Relaxed structures from a DFT study of Rh(acac)(cod) adsorbed on Rh(111) precovered with 2.5 CH3 per nm²

They can include metastable forms and reference structures, such as a clean host or a free molecule. Learned potentials proposed many of the starting structures, and made any amorphous part.

A slab (C4H12Rh100), relaxed in rev-vdW-DF2 with the first 50 atoms held:
116
Lattice="13.4753 0 0 -6.7377 11.67 0 0 0 22.5" pbc="T T F"
Rh 0 1.556 6
Rh 2.695 1.556 6
Rh 5.39 1.556 6
Rh 8.085 1.556 6
Rh 10.78 1.556 6
Rh -1.347 3.89 6
Rh 1.348 3.89 6
Rh 4.043 3.89 6
Rh 6.738 3.89 6
Rh 9.433 3.89 6
Rh -2.695 6.224 6
Rh 0 6.224 6
Rh 2.695 6.224 6
Rh 5.39 6.224 6
Rh 8.085 6.224 6
Rh -4.043 8.558 6
Rh -1.347 8.558 6
Rh 1.348 8.558 6
Rh 4.043 8.558 6
Rh 6.738 8.558 6
Rh -5.39 10.892 6
Rh -2.695 10.892 6
Rh 0 10.892 6
Rh 2.695 10.892 6
Rh 5.39 10.892 6
Rh 1.348 0.778 8.2
Rh 4.043 0.778 8.2
Rh 6.738 0.778 8.2
Rh 9.433 0.778 8.2
Rh 12.128 0.778 8.2
Rh 0 3.112 8.2
Rh 2.695 3.112 8.2
Rh 5.39 3.112 8.2
Rh 8.085 3.112 8.2
Rh 10.78 3.112 8.2
Rh -1.347 5.446 8.2
Rh 1.348 5.446 8.2
Rh 4.043 5.446 8.2
Rh 6.738 5.446 8.2
Rh 9.433 5.446 8.2
Rh -2.695 7.78 8.2
Rh 0 7.78 8.2
Rh 2.695 7.78 8.2
Rh 5.39 7.78 8.2
Rh 8.085 7.78 8.2
Rh -4.043 10.114 8.2
Rh -1.347 10.114 8.2
Rh 1.348 10.114 8.2
Rh 4.043 10.114 8.2
Rh 6.738 10.114 8.2
Rh 10.787 -0.001 10.364
Rh 13.474 0 10.358
Rh -1.347 2.344 10.372
Rh 1.347 2.339 10.358
Rh 4.041 2.34 10.36
Rh 6.739 2.339 10.359
Rh 9.435 2.341 10.361
Rh -2.689 4.666 10.366
Rh -0.005 4.665 10.371
Rh 2.692 4.678 10.374
Rh 5.393 4.676 10.356
Rh 8.087 4.682 10.377
Rh -1.347 6.998 10.359
Rh 1.357 6.992 10.373
Rh 4.043 6.998 10.371
Rh 6.741 7.004 10.389
Rh 9.422 6.995 10.376
Rh -2.703 9.329 10.364
Rh 0.003 9.329 10.36
Rh 2.701 9.331 10.358
Rh 5.4 9.322 10.376
Rh 8.076 9.325 10.373
Rh -4.046 11.665 10.358
Rh -1.349 11.668 10.358
Rh 1.349 11.669 10.356
Rh 2.702 1.549 12.527
Rh 5.392 1.548 12.529
Rh 8.084 1.544 12.528
Rh 10.778 1.547 12.527
Rh 0.005 1.552 12.523
Rh 1.352 3.883 12.521
Rh 4.046 3.878 12.525
Rh 6.729 3.87 12.526
Rh 9.431 3.872 12.521
Rh -2.68 6.234 12.516
Rh 0.003 6.23 12.522
Rh 5.391 6.214 12.521
Rh -4.033 8.565 12.53
Rh -1.343 8.564 12.53
Rh 1.348 8.564 12.526
Rh 4.034 8.563 12.522
Rh -5.38 10.902 12.525
Rh -2.689 10.891 12.53
Rh 0.003 10.889 12.527
Rh 2.693 10.893 12.529
Rh 5.388 10.897 12.526
Rh 8.099 6.205 12.645
Rh 6.737 8.572 12.647
Rh -1.345 3.888 12.655
Rh 2.703 6.223 12.663
C -1.337 3.927 14.738
C 8.302 5.872 14.696
C 2.745 6.229 14.746
C 6.552 8.776 14.716
H 8.843 4.939 14.924
H 6.02 9.702 14.982
H 11.318 3.292 15.103
H -0.372 3.537 15.094
H -1.477 4.963 15.08
H 3.539 5.55 15.091
H 7.288 5.819 15.12
H 1.767 5.884 15.112
H 8.853 6.728 15.114
H 2.941 7.253 15.097
H 5.996 7.905 15.095
H 7.567 8.797 15.136

A slab (C4H12Rh100), relaxed in rev-vdW-DF2 with the first 50 atoms held:
116
Lattice="13.4753 0 0 -6.7377 11.67 0 0 0 22.5" pbc="T T F"
Rh 0 1.556 6
Rh 2.695 1.556 6
Rh 5.39 1.556 6
Rh 8.085 1.556 6
Rh 10.78 1.556 6
Rh -1.347 3.89 6
Rh 1.348 3.89 6
Rh 4.043 3.89 6
Rh 6.738 3.89 6
Rh 9.433 3.89 6
Rh -2.695 6.224 6
Rh 0 6.224 6
Rh 2.695 6.224 6
Rh 5.39 6.224 6
Rh 8.085 6.224 6
Rh -4.043 8.558 6
Rh -1.347 8.558 6
Rh 1.348 8.558 6
Rh 4.043 8.558 6
Rh 6.738 8.558 6
Rh -5.39 10.892 6
Rh -2.695 10.892 6
Rh 0 10.892 6
Rh 2.695 10.892 6
Rh 5.39 10.892 6
Rh 1.348 0.778 8.2
Rh 4.043 0.778 8.2
Rh 6.738 0.778 8.2
Rh 9.433 0.778 8.2
Rh 12.128 0.778 8.2
Rh 0 3.112 8.2
Rh 2.695 3.112 8.2
Rh 5.39 3.112 8.2
Rh 8.085 3.112 8.2
Rh 10.78 3.112 8.2
Rh -1.347 5.446 8.2
Rh 1.348 5.446 8.2
Rh 4.043 5.446 8.2
Rh 6.738 5.446 8.2
Rh 9.433 5.446 8.2
Rh -2.695 7.78 8.2
Rh 0 7.78 8.2
Rh 2.695 7.78 8.2
Rh 5.39 7.78 8.2
Rh 8.085 7.78 8.2
Rh -4.043 10.114 8.2
Rh -1.347 10.114 8.2
Rh 1.348 10.114 8.2
Rh 4.043 10.114 8.2
Rh 6.738 10.114 8.2
Rh 2.694 0.011 10.375
Rh 8.082 0.008 10.375
Rh 10.779 0 10.354
Rh -1.347 2.337 10.353
Rh 1.348 2.336 10.356
Rh 4.042 2.336 10.356
Rh 6.738 2.335 10.357
Rh 9.431 2.338 10.357
Rh 0.008 4.662 10.371
Rh 2.697 4.676 10.378
Rh 5.388 4.657 10.394
Rh 8.085 4.667 10.357
Rh 10.773 4.674 10.395
Rh -4.042 7.002 10.357
Rh -1.347 6.998 10.358
Rh 1.347 7.002 10.359
Rh 4.043 7.001 10.357
Rh 6.736 6.999 10.353
Rh -5.382 9.332 10.374
Rh -2.692 9.336 10.358
Rh 0 9.329 10.393
Rh 2.692 9.337 10.358
Rh 5.383 9.329 10.374
Rh -1.347 11.668 10.351
Rh 6.739 11.665 10.354
Rh -0.026 1.534 12.522
Rh 5.389 1.524 12.517
Rh 10.808 1.54 12.521
Rh -1.343 3.881 12.529
Rh -0.002 6.195 12.519
Rh 5.417 6.217 12.524
Rh 8.062 6.242 12.519
Rh 6.739 8.56 12.528
Rh -5.394 10.892 12.527
Rh -2.693 10.92 12.524
Rh 0 10.894 12.528
Rh 2.703 10.924 12.523
Rh 5.393 10.891 12.527
Rh 2.688 1.538 12.567
Rh 8.088 1.54 12.568
Rh 1.332 3.892 12.569
Rh 4.059 3.894 12.567
Rh 6.729 3.892 12.57
Rh 9.449 3.893 12.568
Rh -2.696 6.21 12.569
Rh 2.7 6.24 12.559
Rh -4.056 8.569 12.569
Rh -1.337 8.566 12.569
Rh 1.335 8.571 12.57
Rh 4.061 8.572 12.566
C 2.663 3.101 14.206
C 8.091 3.096 14.204
C -2.707 7.803 14.205
C 2.71 7.801 14.207
H 2.668 2.064 14.635
H 8.085 2.064 14.644
H 1.768 3.612 14.649
H 3.563 3.621 14.628
H 7.198 3.624 14.633
H 8.993 3.61 14.63
H -2.698 6.766 14.634
H 2.708 6.771 14.648
H -3.605 8.315 14.64
H -1.813 8.328 14.635
H 1.814 8.327 14.631
H 3.607 8.322 14.635

A slab (C4H12Rh100), relaxed in rev-vdW-DF2 with the first 50 atoms held:
116
Lattice="13.4753 0 0 -6.7377 11.67 0 0 0 22.5" pbc="T T F"
Rh 0 1.556 6
Rh 2.695 1.556 6
Rh 5.39 1.556 6
Rh 8.085 1.556 6
Rh 10.78 1.556 6
Rh -1.347 3.89 6
Rh 1.348 3.89 6
Rh 4.043 3.89 6
Rh 6.738 3.89 6
Rh 9.433 3.89 6
Rh -2.695 6.224 6
Rh 0 6.224 6
Rh 2.695 6.224 6
Rh 5.39 6.224 6
Rh 8.085 6.224 6
Rh -4.043 8.558 6
Rh -1.347 8.558 6
Rh 1.348 8.558 6
Rh 4.043 8.558 6
Rh 6.738 8.558 6
Rh -5.39 10.892 6
Rh -2.695 10.892 6
Rh 0 10.892 6
Rh 2.695 10.892 6
Rh 5.39 10.892 6
Rh 1.348 0.778 8.2
Rh 4.043 0.778 8.2
Rh 6.738 0.778 8.2
Rh 9.433 0.778 8.2
Rh 12.128 0.778 8.2
Rh 0 3.112 8.2
Rh 2.695 3.112 8.2
Rh 5.39 3.112 8.2
Rh 8.085 3.112 8.2
Rh 10.78 3.112 8.2
Rh -1.347 5.446 8.2
Rh 1.348 5.446 8.2
Rh 4.043 5.446 8.2
Rh 6.738 5.446 8.2
Rh 9.433 5.446 8.2
Rh -2.695 7.78 8.2
Rh 0 7.78 8.2
Rh 2.695 7.78 8.2
Rh 5.39 7.78 8.2
Rh 8.085 7.78 8.2
Rh -4.043 10.114 8.2
Rh -1.347 10.114 8.2
Rh 1.348 10.114 8.2
Rh 4.043 10.114 8.2
Rh 6.738 10.114 8.2
Rh 2.696 0 10.361
Rh 5.391 0.008 10.363
Rh 8.084 0.005 10.359
Rh -1.349 2.339 10.36
Rh 1.352 2.335 10.354
Rh 4.047 2.347 10.374
Rh 6.735 2.348 10.371
Rh 9.432 2.34 10.357
Rh -2.701 4.676 10.376
Rh 0.003 4.669 10.361
Rh 2.71 4.664 10.374
Rh 5.394 4.665 10.389
Rh 8.074 4.669 10.374
Rh -4.039 6.995 10.369
Rh -1.356 6.997 10.371
Rh 1.347 6.998 10.363
Rh 4.049 6.995 10.357
Rh 6.739 7.003 10.374
Rh -2.7 9.333 10.357
Rh -0.003 9.332 10.361
Rh 2.7 9.334 10.361
Rh 5.401 9.328 10.37
Rh 8.078 9.326 10.376
Rh -6.736 11.666 10.357
Rh 4.045 11.666 10.36
Rh 2.69 1.541 12.524
Rh 5.393 1.544 12.527
Rh 8.091 1.539 12.52
Rh 10.786 1.548 12.527
Rh 0 1.555 12.526
Rh -1.341 3.883 12.526
Rh 1.341 3.888 12.523
Rh 9.444 3.883 12.523
Rh 0.005 6.225 12.526
Rh 2.691 6.237 12.525
Rh 5.384 6.227 12.523
Rh 8.091 6.232 12.515
Rh -4.033 8.568 12.519
Rh -1.339 8.565 12.527
Rh 1.351 8.561 12.531
Rh 4.04 8.559 12.525
Rh -5.387 10.897 12.528
Rh -2.687 10.891 12.53
Rh 0.005 10.887 12.531
Rh 2.696 10.89 12.528
Rh 5.393 10.895 12.525
Rh 4.028 3.884 12.645
Rh 6.761 3.884 12.647
Rh -2.688 6.226 12.659
Rh 6.739 8.556 12.663
C 3.736 3.899 14.713
C 7.129 3.94 14.702
C -2.736 6.25 14.742
C 6.784 8.465 14.743
H 8.195 3.797 14.941
H 2.67 3.993 14.97
H 4.132 2.954 15.112
H 6.541 3.127 15.149
H 4.294 4.755 15.118
H 6.792 4.916 15.084
H -1.905 5.634 15.115
H 9.778 5.837 15.085
H -2.625 7.287 15.09
H 5.898 7.915 15.095
H 7.702 7.955 15.069
H 6.767 9.495 15.129

A slab (C4H12Rh100), relaxed in rev-vdW-DF2 with the first 50 atoms held:
116
Lattice="13.4753 0 0 -6.7377 11.67 0 0 0 22.5" pbc="T T F"
Rh 0 1.556 6
Rh 2.695 1.556 6
Rh 5.39 1.556 6
Rh 8.085 1.556 6
Rh 10.78 1.556 6
Rh -1.347 3.89 6
Rh 1.348 3.89 6
Rh 4.043 3.89 6
Rh 6.738 3.89 6
Rh 9.433 3.89 6
Rh -2.695 6.224 6
Rh 0 6.224 6
Rh 2.695 6.224 6
Rh 5.39 6.224 6
Rh 8.085 6.224 6
Rh -4.043 8.558 6
Rh -1.347 8.558 6
Rh 1.348 8.558 6
Rh 4.043 8.558 6
Rh 6.738 8.558 6
Rh -5.39 10.892 6
Rh -2.695 10.892 6
Rh 0 10.892 6
Rh 2.695 10.892 6
Rh 5.39 10.892 6
Rh 1.348 0.778 8.2
Rh 4.043 0.778 8.2
Rh 6.738 0.778 8.2
Rh 9.433 0.778 8.2
Rh 12.128 0.778 8.2
Rh 0 3.112 8.2
Rh 2.695 3.112 8.2
Rh 5.39 3.112 8.2
Rh 8.085 3.112 8.2
Rh 10.78 3.112 8.2
Rh -1.347 5.446 8.2
Rh 1.348 5.446 8.2
Rh 4.043 5.446 8.2
Rh 6.738 5.446 8.2
Rh 9.433 5.446 8.2
Rh -2.695 7.78 8.2
Rh 0 7.78 8.2
Rh 2.695 7.78 8.2
Rh 5.39 7.78 8.2
Rh 8.085 7.78 8.2
Rh -4.043 10.114 8.2
Rh -1.347 10.114 8.2
Rh 1.348 10.114 8.2
Rh 4.043 10.114 8.2
Rh 6.738 10.114 8.2
Rh -1.347 7 10.347
Rh 0.001 0 10.351
Rh 2.693 0.008 10.375
Rh 5.39 0 10.353
Rh 8.085 0.008 10.375
Rh 10.779 0 10.352
Rh -1.347 2.339 10.35
Rh 1.35 2.336 10.356
Rh 4.043 2.338 10.357
Rh 6.737 2.337 10.358
Rh 9.43 2.337 10.356
Rh 0.009 4.667 10.384
Rh 2.698 4.668 10.358
Rh 5.389 4.668 10.413
Rh 8.082 4.668 10.358
Rh 10.77 4.668 10.385
Rh -4.039 6.997 10.362
Rh 1.345 6.997 10.363
Rh 4.044 6.998 10.358
Rh 6.737 6.999 10.358
Rh -2.692 9.336 10.363
Rh -0.002 9.337 10.365
Rh 2.702 9.331 10.369
Rh 5.39 9.333 10.356
Rh 8.078 9.332 10.371
Rh -0.023 1.538 12.522
Rh 5.389 1.519 12.519
Rh 10.803 1.541 12.52
Rh -1.346 3.86 12.518
Rh 2.671 6.239 12.52
Rh 8.112 6.242 12.519
Rh -4.061 8.572 12.518
Rh 1.368 8.573 12.518
Rh -5.391 10.894 12.526
Rh -2.691 10.89 12.529
Rh -0.001 10.891 12.529
Rh 2.7 10.893 12.525
Rh 5.393 10.921 12.521
Rh 2.694 1.538 12.568
Rh 8.088 1.538 12.568
Rh 1.335 3.89 12.567
Rh 4.055 3.892 12.572
Rh 6.731 3.891 12.573
Rh 9.448 3.891 12.569
Rh -2.692 6.228 12.585
Rh 0.002 6.229 12.583
Rh 5.393 6.212 12.571
Rh -1.348 8.562 12.583
Rh 4.034 8.571 12.569
Rh 6.749 8.571 12.569
C 2.67 3.082 14.204
C 8.098 3.085 14.204
C -1.35 7.032 14.222
C 5.388 7.826 14.201
H 2.672 2.05 14.645
H 8.095 2.051 14.642
H 1.771 3.599 14.634
H 3.568 3.606 14.627
H 7.2 3.607 14.629
H 8.997 3.602 14.634
H -0.45 6.512 14.648
H 5.387 6.783 14.619
H 4.49 8.34 14.638
H 6.282 8.342 14.641
H -2.25 6.514 14.652
H -1.349 8.068 14.658

A slab (C17H31O2Rh101), relaxed in rev-vdW-DF2 with the first 50 atoms held:
151
Lattice="13.4753 0 0 -6.7377 11.67 0 0 0 27.5" pbc="T T F"
Rh 0 1.556 6
Rh 2.695 1.556 6
Rh 5.39 1.556 6
Rh 8.085 1.556 6
Rh 10.78 1.556 6
Rh -1.347 3.89 6
Rh 1.348 3.89 6
Rh 4.043 3.89 6
Rh 6.738 3.89 6
Rh 9.433 3.89 6
Rh -2.695 6.224 6
Rh 0 6.224 6
Rh 2.695 6.224 6
Rh 5.39 6.224 6
Rh 8.085 6.224 6
Rh -4.043 8.558 6
Rh -1.347 8.558 6
Rh 1.348 8.558 6
Rh 4.043 8.558 6
Rh 6.738 8.558 6
Rh -5.39 10.892 6
Rh -2.695 10.892 6
Rh 0 10.892 6
Rh 2.695 10.892 6
Rh 5.39 10.892 6
Rh 1.348 0.778 8.2
Rh 4.043 0.778 8.2
Rh 6.738 0.778 8.2
Rh 9.433 0.778 8.2
Rh 12.128 0.778 8.2
Rh 0 3.112 8.2
Rh 2.695 3.112 8.2
Rh 5.39 3.112 8.2
Rh 8.085 3.112 8.2
Rh 10.78 3.112 8.2
Rh -1.347 5.446 8.2
Rh 1.348 5.446 8.2
Rh 4.043 5.446 8.2
Rh 6.738 5.446 8.2
Rh 9.433 5.446 8.2
Rh -2.695 7.78 8.2
Rh 0 7.78 8.2
Rh 2.695 7.78 8.2
Rh 5.39 7.78 8.2
Rh 8.085 7.78 8.2
Rh -4.043 10.114 8.2
Rh -1.347 10.114 8.2
Rh 1.348 10.114 8.2
Rh 4.043 10.114 8.2
Rh 6.738 10.114 8.2
Rh 2.696 4.667 10.343
Rh 2.691 -0.001 10.367
Rh 8.094 0.003 10.354
Rh -1.336 2.336 10.351
Rh 1.357 2.329 10.371
Rh 4.036 2.327 10.367
Rh 6.739 2.334 10.352
Rh 9.441 2.343 10.371
Rh 0.003 4.68 10.375
Rh 5.396 4.671 10.363
Rh 8.101 4.668 10.37
Rh 10.777 4.67 10.373
Rh -4.038 7.009 10.373
Rh -1.341 7 10.362
Rh 1.343 7.009 10.365
Rh 4.024 7.004 10.405
Rh 6.73 6.998 10.369
Rh -2.7 9.326 10.376
Rh 0.008 9.33 10.372
Rh 2.686 9.332 10.373
Rh 5.367 9.326 10.413
Rh 8.088 9.327 10.366
Rh -1.351 11.662 10.351
Rh 4.051 11.664 10.367
Rh 6.731 11.653 10.367
Rh 5.403 1.548 12.521
Rh 0.004 1.554 12.513
Rh 8.082 1.563 12.522
Rh 10.796 1.563 12.512
Rh 1.357 3.85 12.512
Rh -1.335 3.895 12.52
Rh 4.072 3.857 12.514
Rh 6.761 3.877 12.516
Rh 2.717 6.145 12.526
Rh -2.668 6.224 12.522
Rh 8.1 6.218 12.525
Rh 6.751 8.549 12.516
Rh -1.355 8.565 12.513
Rh -5.381 10.886 12.51
Rh -2.681 10.896 12.517
Rh -0.001 10.917 12.516
Rh 2.706 10.939 12.509
Rh 5.403 6.209 12.567
Rh 4.034 8.553 12.611
Rh 2.705 1.537 12.67
Rh 9.457 3.886 12.677
Rh 0.041 6.221 12.671
Rh -4.034 8.559 12.677
Rh 1.331 8.615 12.68
Rh 5.409 10.907 12.662
O 2.148 5.766 14.503
C 0.919 6.41 14.62
C 9.747 3.827 14.742
C 0.956 7.88 14.692
O 3.402 8.409 14.666
C 2.084 8.782 14.714
C 5.633 10.992 14.736
C 2.654 1.517 14.752
H 7.485 6.11 14.753
C -3.967 8.64 14.758
H 4.578 3.873 14.895
H 10.777 3.523 14.986
H 6.674 10.779 15.026
H 2.575 10.883 14.974
H 12.09 0.326 15.091
H 1.975 0.721 15.094
H 3.671 1.334 15.132
H 2.289 2.495 15.101
H 9.552 4.831 15.149
H -3.423 7.757 15.129
H 6.163 8.037 15.108
H 0.036 8.317 15.096
H -3.448 9.56 15.071
H 9.04 3.096 15.162
H 6.859 3.977 15.206
H 8.482 8.642 15.152
H 4.959 10.231 15.153
Rh 3.99 6.489 15.253
H -0.062 4.639 15.38
C 1.912 10.112 15.412
H 0.875 10.472 15.357
C 0.021 5.709 15.623
H -0.987 6.147 15.631
C 4.872 4.589 15.682
C 6.972 6.071 15.742
C 5.943 7.176 15.756
C 6.371 4.661 15.924
H 2.895 4.418 16.458
H 7.761 6.269 16.492
H 2.202 9.996 16.473
C 3.869 4.893 16.628
H 0.459 5.807 16.636
C 5.069 7.378 16.848
H 6.601 4.264 16.929
H 4.625 8.374 16.964
C 4.082 5.395 18.038
C 5.131 6.514 18.097
H 6.141 6.089 18.2
H 3.117 5.78 18.405
H 4.354 4.555 18.706
H 4.964 7.138 18.988

A slab (C17H31O2Rh101), relaxed in rev-vdW-DF2 with the first 50 atoms held:
151
Lattice="13.4753 0 0 -6.7377 11.67 0 0 0 27.5" pbc="T T F"
Rh 0 1.556 6
Rh 2.695 1.556 6
Rh 5.39 1.556 6
Rh 8.085 1.556 6
Rh 10.78 1.556 6
Rh -1.347 3.89 6
Rh 1.348 3.89 6
Rh 4.043 3.89 6
Rh 6.738 3.89 6
Rh 9.433 3.89 6
Rh -2.695 6.224 6
Rh 0 6.224 6
Rh 2.695 6.224 6
Rh 5.39 6.224 6
Rh 8.085 6.224 6
Rh -4.043 8.558 6
Rh -1.347 8.558 6
Rh 1.348 8.558 6
Rh 4.043 8.558 6
Rh 6.738 8.558 6
Rh -5.39 10.892 6
Rh -2.695 10.892 6
Rh 0 10.892 6
Rh 2.695 10.892 6
Rh 5.39 10.892 6
Rh 1.348 0.778 8.2
Rh 4.043 0.778 8.2
Rh 6.738 0.778 8.2
Rh 9.433 0.778 8.2
Rh 12.128 0.778 8.2
Rh 0 3.112 8.2
Rh 2.695 3.112 8.2
Rh 5.39 3.112 8.2
Rh 8.085 3.112 8.2
Rh 10.78 3.112 8.2
Rh -1.347 5.446 8.2
Rh 1.348 5.446 8.2
Rh 4.043 5.446 8.2
Rh 6.738 5.446 8.2
Rh 9.433 5.446 8.2
Rh -2.695 7.78 8.2
Rh 0 7.78 8.2
Rh 2.695 7.78 8.2
Rh 5.39 7.78 8.2
Rh 8.085 7.78 8.2
Rh -4.043 10.114 8.2
Rh -1.347 10.114 8.2
Rh 1.348 10.114 8.2
Rh 4.043 10.114 8.2
Rh 6.738 10.114 8.2
Rh 2.691 4.67 10.342
Rh 1.354 11.668 10.347
Rh 10.788 -0.001 10.383
Rh -1.339 2.333 10.356
Rh 1.355 2.329 10.378
Rh 4.043 2.33 10.352
Rh 6.728 2.327 10.367
Rh 9.438 2.332 10.357
Rh -2.69 4.675 10.359
Rh -0.004 4.677 10.393
Rh 5.394 4.676 10.353
Rh 8.098 4.666 10.371
Rh -4.037 7.013 10.373
Rh -1.339 7.004 10.357
Rh 1.34 7.009 10.366
Rh 4.022 7.006 10.403
Rh 6.73 7.001 10.362
Rh -2.697 9.333 10.393
Rh 0.009 9.329 10.37
Rh 2.687 9.334 10.373
Rh 5.365 9.328 10.412
Rh 8.087 9.323 10.362
Rh -4.046 11.657 10.354
Rh -1.351 11.66 10.355
Rh 6.728 11.651 10.371
Rh 0.025 1.543 12.518
Rh 8.062 1.549 12.515
Rh 1.356 3.848 12.518
Rh 4.067 3.886 12.505
Rh 6.749 3.884 12.513
Rh -2.672 6.245 12.519
Rh 2.712 6.151 12.522
Rh 8.091 6.217 12.525
Rh 6.748 8.547 12.513
Rh -1.351 8.561 12.512
Rh -5.401 10.871 12.509
Rh 0.019 10.9 12.51
Rh 2.704 10.937 12.507
Rh 2.693 1.549 12.568
Rh 5.41 1.56 12.565
Rh 10.787 1.554 12.557
Rh -1.334 3.901 12.565
Rh 9.425 3.9 12.566
Rh 5.404 6.211 12.563
Rh 4.036 8.55 12.611
Rh -2.69 10.88 12.561
Rh 0.038 6.226 12.674
Rh -4.04 8.552 12.677
Rh 1.337 8.613 12.684
Rh 5.41 10.902 12.665
C 4.03 0.793 14.215
C 10.739 3.114 14.216
O 2.151 5.777 14.499
H 4.931 1.313 14.635
H -1.833 3.619 14.64
H 9.849 3.649 14.643
C 0.922 6.421 14.624
H -2.702 11.428 14.643
H 3.138 1.311 14.656
H 10.714 2.083 14.651
C 0.964 7.891 14.691
O 3.415 8.401 14.672
C 2.1 8.782 14.716
C 5.659 10.95 14.737
H 7.474 6.049 14.79
C -3.966 8.527 14.761
H 4.568 3.87 14.878
H 6.7 10.709 15.008
H 2.606 10.878 14.983
H 12.153 0.282 15.121
H -3.878 7.484 15.101
H 0.047 8.331 15.099
H -3.091 9.1 15.106
H 6.188 8.003 15.154
H -4.888 8.975 15.163
H 4.976 10.198 15.155
H 6.851 3.919 15.277
Rh 3.993 6.476 15.26
C 1.936 10.113 15.419
H 0.902 10.48 15.36
H 0.021 4.655 15.472
C 4.854 4.566 15.687
C 0.051 5.737 15.663
H -0.973 6.136 15.652
C 6.964 6.023 15.779
C 5.946 7.139 15.791
C 6.347 4.621 15.969
H 2.859 4.407 16.424
H 7.756 6.215 16.529
H 2.223 9.991 16.48
C 3.835 4.87 16.616
H 0.485 5.902 16.669
C 5.056 7.343 16.871
H 6.54 4.242 16.987
H 4.624 8.344 16.988
C 4.03 5.36 18.033
C 5.086 6.472 18.118
H 6.091 6.04 18.24
H 3.062 5.749 18.388
H 4.286 4.514 18.701
H 4.905 7.093 19.008

A slab (C17H31O2Rh101), relaxed in rev-vdW-DF2 with the first 50 atoms held:
151
Lattice="13.4753 0 0 -6.7377 11.67 0 0 0 27.5" pbc="T T F"
Rh 0 1.556 6
Rh 2.695 1.556 6
Rh 5.39 1.556 6
Rh 8.085 1.556 6
Rh 10.78 1.556 6
Rh -1.347 3.89 6
Rh 1.348 3.89 6
Rh 4.043 3.89 6
Rh 6.738 3.89 6
Rh 9.433 3.89 6
Rh -2.695 6.224 6
Rh 0 6.224 6
Rh 2.695 6.224 6
Rh 5.39 6.224 6
Rh 8.085 6.224 6
Rh -4.043 8.558 6
Rh -1.347 8.558 6
Rh 1.348 8.558 6
Rh 4.043 8.558 6
Rh 6.738 8.558 6
Rh -5.39 10.892 6
Rh -2.695 10.892 6
Rh 0 10.892 6
Rh 2.695 10.892 6
Rh 5.39 10.892 6
Rh 1.348 0.778 8.2
Rh 4.043 0.778 8.2
Rh 6.738 0.778 8.2
Rh 9.433 0.778 8.2
Rh 12.128 0.778 8.2
Rh 0 3.112 8.2
Rh 2.695 3.112 8.2
Rh 5.39 3.112 8.2
Rh 8.085 3.112 8.2
Rh 10.78 3.112 8.2
Rh -1.347 5.446 8.2
Rh 1.348 5.446 8.2
Rh 4.043 5.446 8.2
Rh 6.738 5.446 8.2
Rh 9.433 5.446 8.2
Rh -2.695 7.78 8.2
Rh 0 7.78 8.2
Rh 2.695 7.78 8.2
Rh 5.39 7.78 8.2
Rh 8.085 7.78 8.2
Rh -4.043 10.114 8.2
Rh -1.347 10.114 8.2
Rh 1.348 10.114 8.2
Rh 4.043 10.114 8.2
Rh 6.738 10.114 8.2
Rh 2.697 4.662 10.347
Rh 1.348 11.669 10.346
Rh 2.694 0 10.364
Rh 5.383 0.003 10.367
Rh -1.334 2.334 10.357
Rh 1.361 2.328 10.372
Rh 4.045 2.32 10.383
Rh 6.724 2.327 10.37
Rh 9.434 2.331 10.359
Rh -2.691 4.676 10.358
Rh 0.008 4.681 10.374
Rh 5.388 4.666 10.36
Rh 8.086 4.67 10.361
Rh -4.039 7.013 10.376
Rh -1.338 7.002 10.36
Rh 1.344 7.008 10.368
Rh 4.023 7.004 10.405
Rh 6.726 7.002 10.365
Rh -5.386 9.328 10.365
Rh -2.698 9.331 10.379
Rh 0.006 9.332 10.371
Rh 2.685 9.332 10.372
Rh 5.366 9.327 10.412
Rh 4.051 11.66 10.366
Rh 6.733 11.653 10.366
Rh -0.008 1.562 12.513
Rh 8.099 1.573 12.512
Rh 10.789 1.576 12.522
Rh -1.351 3.897 12.529
Rh 1.349 3.855 12.511
Rh 4.069 3.853 12.511
Rh 6.758 3.891 12.519
Rh 9.447 3.891 12.529
Rh 2.719 6.143 12.528
Rh -2.672 6.213 12.525
Rh 8.098 6.216 12.53
Rh 6.748 8.549 12.514
Rh -1.356 8.555 12.513
Rh -5.385 10.877 12.506
Rh -2.695 10.885 12.518
Rh 0.002 10.9 12.501
Rh 2.708 10.943 12.505
Rh 5.404 6.211 12.567
Rh 4.033 8.556 12.608
Rh 2.683 1.531 12.655
Rh 5.413 1.535 12.667
Rh 0.042 6.22 12.678
Rh -4.035 8.555 12.678
Rh 1.333 8.614 12.68
Rh 5.406 10.911 12.657
O 2.174 5.794 14.511
C 0.937 6.423 14.626
C 5.718 1.236 14.715
C 2.33 1.507 14.713
C 0.962 7.894 14.694
O 3.405 8.444 14.664
C 2.083 8.804 14.711
C 5.624 11.008 14.731
H 7.514 6.164 14.764
C -3.961 8.646 14.759
H 4.614 3.96 14.876
H 5.447 0.204 14.992
H 1.256 1.435 14.95
H 6.765 1.43 14.995
H 6.673 10.842 15.024
H 2.554 10.912 14.959
H 12.034 0.328 15.085
H 2.862 0.643 15.139
H 2.73 2.445 15.128
H -3.631 7.666 15.139
H 6.185 8.093 15.114
H 0.038 8.324 15.098
H -4.963 8.882 15.147
H -3.25 9.428 15.07
H 4.982 10.218 15.145
H 5.054 1.938 15.238
H 6.905 4.031 15.239
Rh 4.012 6.539 15.261
H -0.027 4.646 15.394
C 1.902 10.135 15.404
H 0.861 10.483 15.359
C 0.049 5.717 15.634
H -0.962 6.147 15.645
C 4.905 4.65 15.686
C 6.999 6.131 15.751
C 5.965 7.232 15.762
C 6.402 4.721 15.943
H 2.924 4.468 16.459
H 7.788 6.335 16.5
H 2.203 10.027 16.464
C 3.898 4.942 16.631
H 0.491 5.821 16.645
C 5.088 7.433 16.852
H 6.618 4.336 16.954
H 4.643 8.429 16.967
C 4.109 5.442 18.042
C 5.149 6.571 18.103
H 6.162 6.155 18.213
H 3.141 5.816 18.412
H 4.39 4.603 18.708
H 4.97 7.196 18.991
